Relaxed structures: F-43m AlAs(111)A on R3m InSe(0001)

4 cells of AlAs(111)A on 4 of InSe(0001), with [10-1] along [1-210]; the film is strained by +0.4% and +0.4% in the plane and −0.1% along its normal. The learned potential PET-MAD placed the film on the substrate, for up to three pairs of terminations. DFT then relaxed up to 6 Å on each side of the interface, with the rest of the substrate held and the rest of the film rigid, and the same atoms of each slab alone.

The interface (28 Al, 28 As, 24 In and 24 Se atoms), relaxed in r2SCAN+rVV10:
104
Lattice="8.044 0 0 -4.022 6.9663 0 0 0 60.48" pbc="T T F"
Se 0.005 0.006 7.213
Se 4.027 0.006 7.213
Se -2.006 3.489 7.213
Se 2.016 3.489 7.213
In 0.005 2.328 8.486
In 4.027 2.328 8.486
In -2.006 5.812 8.486
In 2.016 5.812 8.486
In 0 2.322 11.282
In 4.022 2.322 11.282
In -2.011 5.805 11.282
In 2.011 5.805 11.282
Se 0 0 12.553
Se 4.022 0 12.553
Se -2.011 3.483 12.553
Se 2.011 3.483 12.553
Se 0 2.322 15.657
Se 4.022 2.322 15.657
Se -2.011 5.805 15.657
Se 2.011 5.805 15.657
In 2.011 1.161 16.926
In 6.033 1.161 16.926
In 0 4.644 16.926
In 4.022 4.644 16.926
In 2.011 1.161 19.714
In 6.033 1.161 19.714
In 0 4.644 19.714
In 4.022 4.644 19.714
Se 0 2.322 20.985
Se 4.022 2.322 20.985
Se -2.011 5.805 20.985
Se 2.011 5.805 20.985
Se 2.011 1.161 24.089
Se 6.033 1.161 24.089
Se 0 4.644 24.089
Se 4.022 4.644 24.089
In 2.01 3.484 25.349
In 4.021 0.001 25.356
In 8.042 0.001 25.356
In 6.031 3.483 25.356
In 4.09 0.035 28.142
In 7.973 0.035 28.143
In 6.032 3.398 28.142
In 2.012 3.476 28.139
Se 2.011 1.137 29.377
Se -0.013 4.646 29.373
Se 4.037 4.646 29.377
Se 6.032 1.156 29.521
Al 2.008 0.984 32.206
Al -0.123 4.699 32.207
Al 4.16 4.712 32.206
As 4.237 0.097 32.418
As 7.814 0.117 32.415
As 6.042 3.225 32.418
As 2.023 3.461 32.492
Al 6.043 3.459 34.882
Al 0.011 6.943 34.882
Al 4.026 6.947 34.879
Al 2.023 3.46 34.985
As 0.002 2.295 35.744
As 4.045 2.291 35.744
As -2.002 5.783 35.734
As 2.021 5.792 35.744
Al 0.023 2.292 38.196
Al 4.045 2.292 38.196
Al -1.988 5.776 38.196
Al 2.034 5.776 38.196
As 2.034 1.131 39.009
As 6.056 1.131 39.009
As 0.023 4.614 39.009
As 4.045 4.614 39.009
Al 2.034 1.131 41.465
Al 6.056 1.131 41.465
Al 0.023 4.614 41.465
Al 4.045 4.614 41.465
As -1.988 3.453 42.278
As 2.034 3.453 42.278
As -3.999 6.936 42.278
As 0.023 6.936 42.278
Al -1.988 3.453 44.733
Al 2.034 3.453 44.733
Al -3.999 6.936 44.733
Al 0.023 6.936 44.733
As 0.023 2.292 45.546
As 4.045 2.292 45.546
As -1.988 5.775 45.546
As 2.034 5.775 45.546
Al 0.023 2.292 48.002
Al 4.045 2.292 48.002
Al -1.988 5.776 48.002
Al 2.034 5.776 48.002
As 2.033 1.131 48.487
As 6.056 1.124 48.898
As 0.028 4.617 48.899
As 4.038 4.617 48.898
Al 2.026 1.13 50.789
Al 6.051 1.289 51.429
Al -0.128 4.529 51.43
Al 4.171 4.531 51.431
As 0.122 0.026 52.079
As 3.933 0.027 52.078
As 2.021 3.327 52.082
As 6.044 3.45 52.497
Al 2.029 1.126 53.259

The strained slab of F-43m AlAs(111)A alone (28 Al and 28 As atoms), relaxed in r2SCAN+rVV10:
56
Lattice="8.044 0 0 -4.022 6.9663 0 0 0 34.56" pbc="T T F"
Al 2.003 0.958 6.84
Al -0.15 4.705 6.842
Al 4.172 4.716 6.84
As 4.243 0.098 6.86
As 7.799 0.117 6.856
As 6.036 3.205 6.86
As 2.014 3.457 6.923
Al 6.034 3.452 9.335
Al 0.006 6.944 9.335
Al 4.015 6.946 9.332
Al 2.013 3.458 9.438
As -0.008 2.292 10.207
As 4.035 2.29 10.207
As -2.01 5.78 10.201
As 2.013 5.791 10.206
Al 0.005 2.293 12.658
Al 4.027 2.293 12.658
Al -2.006 5.776 12.658
Al 2.016 5.776 12.658
As 2.016 1.132 13.472
As 6.038 1.132 13.472
As 0.005 4.615 13.472
As 4.027 4.615 13.472
Al 2.016 1.132 15.927
Al 6.038 1.132 15.927
Al 0.005 4.615 15.927
Al 4.027 4.615 15.927
As 2.016 3.454 16.74
As 6.038 3.454 16.74
As 0.005 6.937 16.74
As 4.027 6.937 16.74
Al 2.016 3.454 19.196
Al 6.038 3.454 19.196
Al 0.005 6.937 19.196
Al 4.027 6.937 19.196
As 0.005 2.293 20.009
As 4.027 2.293 20.009
As -2.006 5.776 20.009
As 2.016 5.776 20.009
Al 0.005 2.293 22.464
Al 4.027 2.293 22.464
Al -2.006 5.776 22.464
Al 2.016 5.776 22.464
As 2.015 1.132 22.949
As 6.037 1.125 23.361
As 0.01 4.618 23.361
As 4.02 4.618 23.361
Al 2.008 1.131 25.252
Al 6.033 1.29 25.891
Al -0.146 4.53 25.893
Al 4.153 4.532 25.893
As 0.104 0.027 26.542
As 3.915 0.027 26.54
As 2.003 3.328 26.545
As 6.026 3.451 26.959
Al 2.01 1.127 27.721

The interface (28 Al, 28 As, 24 In and 24 Se atoms), relaxed in r2SCAN+rVV10:
104
Lattice="8.044 0 0 -4.022 6.9663 0 0 0 60.48" pbc="T T F"
Se 0.005 0.006 7.578
Se 4.027 0.006 7.578
Se -2.006 3.489 7.578
Se 2.016 3.489 7.578
In 0.005 2.328 8.851
In 4.027 2.328 8.851
In -2.006 5.812 8.851
In 2.016 5.812 8.851
In 0 2.322 11.647
In 4.022 2.322 11.647
In -2.011 5.805 11.647
In 2.011 5.805 11.647
Se 0 0 12.917
Se 4.022 0 12.917
Se -2.011 3.483 12.917
Se 2.011 3.483 12.917
Se 0 2.322 16.021
Se 4.022 2.322 16.021
Se -2.011 5.805 16.021
Se 2.011 5.805 16.021
In 2.011 1.161 17.291
In 6.033 1.161 17.291
In 0 4.644 17.291
In 4.022 4.644 17.291
In 2.011 1.161 20.079
In 6.033 1.161 20.079
In 0 4.644 20.079
In 4.022 4.644 20.079
Se 0 2.322 21.349
Se 4.022 2.322 21.349
Se -2.011 5.805 21.349
Se 2.011 5.805 21.349
Se 2.011 1.161 24.454
Se 6.033 1.161 24.454
Se 0 4.644 24.454
Se 4.022 4.644 24.454
In 4.067 0.037 25.693
In 6.004 3.41 25.709
In 1.998 3.498 25.729
In 4.025 6.952 25.766
In -1.891 4.43 28.178
In -0.328 6.665 28.372
In 1.748 3.458 28.588
In 3.827 6.959 28.658
Se 4.07 4.496 29.776
Se 2.039 1.059 29.883
Se 5.919 1.456 29.91
As -0.536 3.245 30.011
Se 1.14 5.56 30.223
Al -0.16 4.515 32.128
Al 1.898 1.1 32.347
Al 5.845 1.085 32.324
Al 3.909 4.562 32.271
As 3.874 6.897 33.04
As 1.867 3.432 33.061
As 5.886 3.413 33.134
As -0.168 6.834 33.108
Al 1.859 3.411 35.532
Al 3.867 6.889 35.528
Al 5.869 3.412 35.567
Al -0.162 6.893 35.554
As -0.157 2.248 36.355
As 3.865 2.248 36.355
As -2.168 5.731 36.355
As 1.854 5.731 36.355
Al -0.157 2.248 38.811
Al 3.865 2.248 38.811
Al -2.168 5.731 38.811
Al 1.854 5.731 38.811
As 1.854 1.087 39.624
As 5.876 1.087 39.624
As -0.157 4.57 39.624
As 3.865 4.57 39.624
Al 1.854 1.087 42.079
Al 5.876 1.087 42.079
Al -0.157 4.57 42.079
Al 3.865 4.57 42.079
As 1.854 3.409 42.892
As 5.876 3.409 42.892
As -0.157 6.892 42.892
As 3.865 6.892 42.892
Al 1.854 3.409 45.348
Al 5.876 3.409 45.348
Al -0.157 6.892 45.348
Al 3.865 6.892 45.348
As -0.157 2.248 46.161
As 3.865 2.248 46.161
As -2.168 5.731 46.161
As 1.854 5.731 46.161
Al -0.152 2.236 48.626
Al 3.837 2.233 48.625
Al -2.179 5.747 48.625
Al 1.843 5.729 48.619
As 1.841 1.084 49.407
As 5.864 1.107 49.439
As -0.187 4.556 49.435
As 3.873 4.555 49.436
Al 5.854 0.572 51.843
Al 0.267 4.821 51.841
Al 3.407 4.818 51.838
Al 1.831 1.083 51.868
As 1.837 3.352 52.909
As -0.226 6.913 52.91
As 3.892 6.912 52.911

The strained slab of F-43m AlAs(111)A alone (28 Al and 28 As atoms), relaxed in r2SCAN+rVV10:
56
Lattice="8.044 0 0 -4.022 6.9663 0 0 0 35.84" pbc="T T F"
As 1.842 5.697 6.698
Al 5.87 0.768 8.27
Al 0.08 4.672 8.271
Al 3.604 4.679 8.267
As 5.864 3.374 8.772
Al 1.855 1.045 9.21
As 1.845 3.385 9.395
As -0.141 6.841 9.407
As 3.846 6.85 9.394
Al 5.869 3.37 11.497
Al 1.847 3.357 11.819
Al -0.175 6.859 11.825
Al 3.869 6.859 11.818
As -0.163 2.208 12.556
As 3.859 2.208 12.556
As -2.174 5.691 12.556
As 1.848 5.691 12.556
Al -0.163 2.208 15.011
Al 3.859 2.208 15.011
Al -2.174 5.691 15.011
Al 1.848 5.691 15.011
As 1.848 1.047 15.824
As 5.87 1.047 15.824
As -0.163 4.53 15.824
As 3.859 4.53 15.824
Al 1.848 1.047 18.28
Al 5.87 1.047 18.28
Al -0.163 4.53 18.28
Al 3.859 4.53 18.28
As 1.848 3.369 19.093
As 5.87 3.369 19.093
As -0.163 6.852 19.093
As 3.859 6.852 19.093
Al 1.848 3.369 21.548
Al 5.87 3.369 21.548
Al -0.163 6.852 21.548
Al 3.859 6.852 21.548
As -0.163 2.208 22.362
As 3.859 2.208 22.362
As -2.174 5.691 22.362
As 1.848 5.691 22.362
Al -0.158 2.196 24.826
Al 3.831 2.193 24.826
Al -2.185 5.707 24.826
Al 1.837 5.689 24.82
As 1.835 1.044 25.607
As 5.859 1.067 25.64
As -0.193 4.517 25.635
As 3.867 4.515 25.637
Al 5.849 0.532 28.044
Al 0.261 4.781 28.042
Al 3.401 4.778 28.038
Al 1.825 1.043 28.068
As 1.831 3.312 29.11
As -0.231 6.874 29.111
As 3.886 6.872 29.112
